Relaxed crystal structures

NaVO2F2 (P21), relaxed in r2SCAN:
{"group": "P2_1", "cell": {"a": 6.371, "b": 3.53, "c": 7.139, "beta": 109.69}, "sites": [["Na", "2a", 0.1297, 0, 0.213], ["V", "2a", 0.3633, 0.0396, 0.7848], ["O", "2a", 0.2154, 0.0427, 0.5567], ["O", "2a", 0.4062, 0.512, 0.8595], ["F", "2a", 0.1227, 0.9992, 0.8866], ["F", "2a", 0.3586, 0.499, 0.2424]]}

CsNbN2 (Pbca), relaxed in r2SCAN:
{"group": "Pbca", "cell": {"a": 6.194, "b": 12.47, "c": 17.542}, "sites": [["Cs", "8c", 0.219, 0.2477, 0.1875], ["Cs", "8c", 0.2492, 0.501, 0.5623], ["Nb", "8c", 0.2275, 0.2448, 0.4377], ["Nb", "8c", 0.2492, 0.5027, 0.8121], ["N", "8c", 0.0357, 0.5068, 0.2325], ["N", "8c", 0.0525, 0.7317, 0.0146], ["N", "8c", 0.2089, 0.6135, 0.3837], ["N", "8c", 0.223, 0.1377, 0.8656]]}
